Relaxed structures from a DFT study of these cases:
- an inhibitor layer of 3-hexyne (bound by hexyne + H* → C6H11*) on hydroxylated monoclinic ZrO2(-111), with 4.5 bridging OH per nm²
- a full inhibitor layer of 3-hexyne (bound by hexyne + H* → C6H11*) on hydroxylated monoclinic ZrO2(-111), with 4.5 bridging OH per nm²

They can include metastable forms and reference structures, such as a clean host or a free molecule. Learned potentials proposed many of the starting structures, and made any amorphous part.

A slab (H12O78Zr36), relaxed in r2SCAN+rVV10 with the first 45 atoms held:
126
Lattice="11.9703 0 0 -4.9808 11.1149 0 0 0 30" pbc="T T F"
H 0.136 2.003 6.001
H 6.455 5.707 6.001
H 0.808 9.414 6
H 7.439 2.711 6.131
H 1.79 6.416 6.131
H -3.862 10.115 6.135
O -0.314 2.757 6.399
O 6.005 6.461 6.4
O 0.357 10.167 6.4
O 7.946 3.331 6.665
O 2.297 7.037 6.664
O -3.355 10.739 6.665
O 10.665 0.424 7.316
O 5.014 4.129 7.315
O -0.636 7.834 7.316
O 4.149 0.677 7.63
O 8.146 0.699 7.563
Zr 9.684 2.355 7.648
O -1.501 4.382 7.631
O 2.496 4.404 7.561
Zr 4.033 6.059 7.648
O -3.155 8.109 7.562
O 4.819 8.087 7.63
Zr -1.617 9.764 7.648
Zr 3.741 2.632 8.046
Zr -1.91 6.337 8.046
Zr 4.411 10.042 8.046
Zr 6.226 0.108 8.101
Zr 0.575 3.813 8.1
Zr 6.894 7.518 8.101
O 1.751 2.014 8.175
O 8.07 5.719 8.178
O 2.42 9.424 8.178
Zr 0.501 0.4 8.405
Zr 6.821 4.106 8.405
Zr 1.17 7.811 8.405
O 5.89 2.14 8.743
O 0.24 5.845 8.743
O 6.559 9.55 8.743
O -0.659 2.231 9.026
O 5.661 5.936 9.027
O 0.01 9.641 9.027
O 8.57 3.07 9.241
O 2.919 6.775 9.241
O -2.731 10.48 9.241
O 3.788 2.994 10.001
O -1.844 6.722 9.989
O 4.457 10.424 9.98
O 6.677 0.201 10.308
O 1.04 3.889 10.336
O 7.347 7.59 10.302
O 0.247 0.326 10.54
O 6.561 4.019 10.547
O 0.914 7.718 10.541
Zr 5.553 2.029 10.848
Zr 6.228 9.44 10.841
Zr -0.09 5.736 10.86
O 4.243 0.46 11.046
O -1.398 4.177 11.028
O 4.919 7.874 11.044
Zr 0.402 9.737 11.127
Zr -0.281 2.336 11.179
Zr 6.042 6.036 11.169
Zr 8.618 3.57 11.26
Zr 2.975 7.249 11.258
Zr -2.691 10.948 11.286
O 9.732 1.751 11.399
O 4.079 5.416 11.403
O -1.539 9.138 11.441
Zr 8.428 0.177 11.575
Zr 2.774 3.847 11.614
Zr -2.876 7.575 11.571
O 1.776 1.843 11.935
O 8.107 5.595 11.885
O 2.462 9.281 11.865
O 7.299 2.005 12.114
O 1.652 5.691 12.129
O -4.006 9.394 12.054
O 5.227 10.392 12.403
O 4.547 2.881 12.47
O -1.09 6.615 12.459
O 0.491 10.268 13.143
O -0.237 2.793 13.213
O 6.067 6.43 13.187
O 8.978 3.68 13.396
O 3.339 7.363 13.395
O -2.377 11.007 13.489
O 8.092 0.045 13.677
O 2.432 3.728 13.727
O -3.16 7.48 13.669
Zr 7.82 5.499 14.041
Zr 2.238 9.177 14.015
Zr 1.498 1.745 14.081
O 0.918 7.625 14.246
Zr 7.794 2.106 14.322
O 6.588 3.885 14.348
Zr 2.098 5.789 14.33
Zr 4.588 3.247 14.414
Zr -1.066 7.029 14.403
Zr -3.634 9.402 14.411
Zr 5.238 10.664 14.361
O 0.274 0.137 14.511
O 6.336 8.829 14.452
Zr -0.56 10.96 14.659
O 5.859 1.486 14.841
O 9.823 1.538 14.763
Zr -1.356 3.574 14.794
O 4.171 5.198 14.81
Zr 4.966 7.243 14.779
O 0.168 5.251 14.853
O -1.485 9.072 15.008
O 3.321 1.678 15.147
O -2.32 5.505 15.102
O 3.965 9.198 15.162
O 6.756 6.42 15.734
O 1.102 9.988 15.734
O 0.371 2.632 15.771
O 8.704 3.168 16.036
O 2.974 6.848 16.018
H 7.274 7.16 16.13
H 1.63 10.611 16.244
H 0.876 3.202 16.358
H 8.262 3.92 16.446
H 2.531 7.601 16.426
O -3.831 8.819 16.359
H -3.009 8.782 16.855

A slab (C18H42O78Zr36), relaxed in r2SCAN+rVV10 with the first 45 atoms held:
174
Lattice="11.9703 0 0 -4.9808 11.1149 0 0 0 30" pbc="T T F"
H 0.136 2.003 6.001
H 6.455 5.707 6.001
H 0.808 9.414 6
H 7.439 2.711 6.131
H 1.79 6.416 6.131
H -3.862 10.115 6.135
O -0.314 2.757 6.399
O 6.005 6.461 6.4
O 0.357 10.167 6.4
O 7.946 3.331 6.665
O 2.297 7.037 6.664
O -3.355 10.739 6.665
O 10.665 0.424 7.316
O 5.014 4.129 7.315
O -0.636 7.834 7.316
O 4.149 0.677 7.63
O 8.146 0.699 7.563
Zr 9.684 2.355 7.648
O -1.501 4.382 7.631
O 2.496 4.404 7.561
Zr 4.033 6.059 7.648
O -3.155 8.109 7.562
O 4.819 8.087 7.63
Zr -1.617 9.764 7.648
Zr 3.741 2.632 8.046
Zr -1.91 6.337 8.046
Zr 4.411 10.042 8.046
Zr 6.226 0.108 8.101
Zr 0.575 3.813 8.1
Zr 6.894 7.518 8.101
O 1.751 2.014 8.175
O 8.07 5.719 8.178
O 2.42 9.424 8.178
Zr 0.501 0.4 8.405
Zr 6.821 4.106 8.405
Zr 1.17 7.811 8.405
O 5.89 2.14 8.743
O 0.24 5.845 8.743
O 6.559 9.55 8.743
O -0.659 2.231 9.026
O 5.661 5.936 9.027
O 0.01 9.641 9.027
O 8.57 3.07 9.241
O 2.919 6.775 9.241
O -2.731 10.48 9.241
O 3.793 3.017 9.988
O -1.859 6.709 9.987
O 4.472 10.43 9.983
O 6.678 0.182 10.315
O 1.025 3.888 10.308
O 7.353 7.595 10.306
O 0.248 0.318 10.548
O 6.57 4.022 10.535
O 0.909 7.726 10.541
Zr 5.554 2.035 10.849
Zr 6.225 9.436 10.845
Zr -0.093 5.735 10.853
O 4.913 7.872 11.02
O 4.253 0.474 11.052
O -1.405 4.166 11.06
Zr 6.05 6.032 11.124
Zr -0.263 2.329 11.169
Zr 0.391 9.739 11.176
Zr 8.625 3.536 11.27
Zr 2.96 7.251 11.271
Zr -2.68 10.976 11.271
O 9.75 1.721 11.437
O 4.102 5.449 11.426
O -1.568 9.147 11.407
Zr 8.42 0.149 11.573
Zr 2.77 3.879 11.588
Zr -2.868 7.569 11.579
O 1.805 1.884 11.902
O 8.117 5.554 11.894
O 2.455 9.267 11.891
O 7.297 1.989 12.086
O 1.645 5.696 12.073
O -3.997 9.399 12.089
O 4.585 2.994 12.43
O -1.098 6.652 12.44
O 5.178 10.265 12.435
O 6.167 6.575 13.131
O -0.186 2.841 13.175
O 0.423 10.149 13.204
O -2.303 11.071 13.427
O 8.919 3.64 13.489
O 3.296 7.329 13.471
O 8.092 0.025 13.673
O 2.481 3.79 13.699
O -3.196 7.468 13.688
Zr 7.873 5.479 14.043
O 0.213 0.196 14.089
Zr 1.519 1.763 14.077
Zr 2.189 9.175 14.051
Zr 7.708 2.013 14.344
Zr -3.555 9.507 14.287
Zr 4.581 3.317 14.38
Zr 2.074 5.757 14.399
Zr -1.077 7 14.399
O 0.929 7.593 14.375
Zr 5.241 10.707 14.366
O 6.614 3.887 14.52
O 5.713 1.468 14.56
O 0.082 5.176 14.616
Zr 5.098 7.297 14.641
O 9.819 1.578 14.749
Zr -1.268 3.582 14.721
O 6.5 8.931 14.763
Zr -0.636 10.985 14.786
O 4.225 5.361 14.909
O -1.531 8.977 14.908
O 3.32 1.828 15.106
O -2.345 5.469 15.128
O 4.002 9.123 15.129
O 0.373 2.596 15.741
O 6.719 6.351 15.745
O 1.169 10.101 15.727
O -3.13 10.712 16.034
H 6.388 5.578 16.218
H 1.688 10.765 16.206
O 7.706 1.634 16.416
H 0.841 3.078 16.447
O 2.087 5.808 16.403
H 8.343 4.049 16.789
H 0.417 7.816 16.781
H 3.781 0.958 16.955
H 9.399 0.016 17.13
C 8.781 2.035 17.08
C -2.419 10.395 17.113
C 9.1 3.36 17.157
H -0.822 6.581 17.186
H -2.897 8.332 17.258
H 2.564 3.522 17.412
H 6.918 9.579 17.393
C -1.305 11.106 17.448
H -1.047 4.5 17.452
H 10.672 1.163 17.572
C 1.68 5.403 17.598
C -0.054 7.254 17.59
C 9.609 0.936 17.691
C -2.966 9.23 17.887
C 10.156 3.967 18.035
C 1.938 4.152 18.048
H 5.878 1.471 18.247
H -0.566 7.973 18.226
C 7.542 9.461 18.279
C 0.983 6.473 18.393
H 0.381 10.151 18.374
H 9.024 5.759 18.483
H 0.502 1.854 18.608
H -1.271 3.186 18.57
C -0.396 10.884 18.625
H 1.752 7.176 18.737
H 7.165 8.609 18.848
H -2.364 9.04 18.776
H -4.528 10.358 18.894
H 2.175 1.533 19.008
C 9.544 4.962 19.022
C 5.255 1.074 19.054
C 9.268 0.691 19.162
H 8.211 0.446 19.274
H 4.509 1.832 19.307
C 1.289 2.084 19.33
H 0.535 6.045 19.29
C 1.564 3.585 19.387
H -0.95 10.462 19.469
H 4.875 10.977 19.559
H 8.814 4.462 19.662
H -1.667 5.423 19.657
H 9.474 1.577 19.766
H 0.686 4.099 19.787
H 5.892 0.926 19.928
H 2.367 3.761 20.117
H 0.984 1.698 20.305
